Relaxed structures: Zn0.3125Cd0.6875Se/Zn0.25Mg0.75Se0.75Te0.25 on InP(001)

Each layer is strained to the substrate's lattice, and an alloy is one quasirandom cell.

Bulk Zn0.25Mg0.75Se0.75Te0.25, strained in its (001) plane (12 Mg, 12 Se, 4 Te and 4 Zn atoms), relaxed in r2SCAN+rVV10:
32
Lattice="8.3226 0 0 0 8.3226 0 0 0 12.2208" pbc="T T T"
Mg 4.271 8.28 0.552
Mg 8.211 8.308 0.597
Mg 4.179 4.164 0.706
Mg 8.315 4.21 0.755
Se 2.121 4.153 2.234
Se 6.212 4.17 2.24
Te 2.1 8.313 2.212
Se 6.219 8.315 2.214
Mg 6.132 2.081 3.735
Mg 6.129 6.243 3.733
Mg 2.203 6.133 3.848
Mg 2.199 2.17 3.872
Te 8.287 2.175 5.448
Te 8.295 6.17 5.401
Se 4.208 6.266 5.425
Se 4.215 2.038 5.459
Mg 4.168 4.174 6.935
Zn 4.245 8.291 6.852
Mg 8.199 8.31 7.043
Zn 8.303 4.201 7.104
Se 2.053 4.216 8.455
Se 6.256 4.22 8.453
Te 2.186 8.289 8.475
Se 6.126 8.252 8.488
Mg 6.24 2.099 9.883
Zn 6.228 6.206 9.898
Mg 2.08 2.212 10.043
Zn 2.097 6.157 9.969
Se 4.192 6.167 11.32
Se 8.296 6.213 11.312
Se 4.212 2.117 11.425
Se 8.274 2.138 11.444

A superlattice of the two layers (15 Cd, 20 Mg, 41 Se, 7 Te and 13 Zn atoms), relaxed in r2SCAN:
96
Lattice="8.3226 0 0 0 8.3226 0 0 0 36.5534" pbc="T T T"
Zn 4.192 0.031 0.648
Cd 4.228 4.141 0.662
Zn 8.292 0.03 0.821
Zn 8.266 4.134 0.852
Se 2.13 0.011 2.027
Se 2.026 4.162 2.122
Se 6.196 0.103 2.163
Se 6.3 4.066 2.3
Zn 6.242 2.049 3.692
Cd 2.104 2.057 3.682
Cd 2.097 6.278 3.67
Cd 6.233 6.286 3.738
Se 8.23 2.06 5.144
Se 4.274 2.076 5.175
Se 0.035 6.238 5.296
Se 4.133 6.24 5.328
Cd 0.021 0.041 6.824
Cd 0.024 4.095 6.83
Cd 4.138 0.051 6.861
Cd 4.144 4.104 6.865
Se 6.259 0.001 8.4
Se 6.258 4.155 8.427
Se 2.06 0.113 8.491
Se 2.074 4.03 8.521
Zn 2.059 2.052 9.99
Cd 6.281 2.063 10.012
Cd 2.057 6.248 9.982
Cd 6.283 6.254 9.998
Se 4.056 1.963 11.421
Se 0.122 2.075 11.521
Se 4.174 6.349 11.555
Se 0.004 6.236 11.655
Zn 0.025 0.035 12.933
Zn 4.175 0.038 12.939
Zn 0.031 4.116 12.927
Cd 4.159 4.112 12.934
Se 2.093 0.008 14.275
Se 6.266 0.123 14.302
Se 6.37 4.023 14.366
Se 1.975 4.155 14.385
Zn 6.283 2.066 15.837
Cd 6.291 6.242 15.783
Cd 2.047 2.044 15.94
Cd 2.046 6.281 15.918
Se 4.308 2.092 17.307
Se 8.179 2.086 17.415
Se 4.211 6.217 17.41
Se 8.284 6.22 17.521
Mg 4.306 0.022 18.794
Mg 8.184 0.019 18.904
Mg 4.191 4.126 18.867
Mg 8.306 4.124 18.991
Te 2.123 0.04 20.426
Se 2.143 4.13 20.418
Se 6.191 4.138 20.449
Se 6.201 0.014 20.494
Mg 6.128 6.222 21.927
Mg 6.129 2.095 21.985
Mg 2.227 6.141 22.003
Mg 2.222 2.192 22.096
Te 8.314 6.158 23.562
Se 4.205 6.272 23.61
Se 4.214 2.061 23.688
Te 8.301 2.159 23.653
Zn 4.236 8.294 25.048
Mg 4.167 4.203 25.136
Mg 8.184 8.278 25.224
Zn 8.303 4.199 25.277
Se 2.05 4.222 26.632
Se 6.255 4.225 26.631
Te 2.168 8.295 26.659
Se 6.119 8.264 26.677
Mg 6.219 2.115 28.072
Zn 2.086 6.158 28.142
Zn 6.214 6.21 28.07
Mg 2.076 2.226 28.214
Se 4.181 6.174 29.493
Se 8.284 6.199 29.47
Se 4.194 2.149 29.614
Se 8.266 2.141 29.602
Mg 4.24 8.294 30.925
Mg 8.209 8.297 30.941
Mg 4.174 4.196 31.122
Mg 8.295 4.206 31.126
Se 6.217 8.304 32.533
Se 2.089 4.19 32.617
Se 6.221 4.19 32.641
Te 2.069 8.289 32.567
Mg 6.159 2.047 34.05
Mg 6.147 6.287 34.105
Mg 2.168 2.167 34.176
Mg 2.154 6.153 34.261
Se 4.201 1.981 35.683
Te 8.286 2.095 35.791
Se 4.204 6.351 35.752
Te 8.256 6.231 35.866
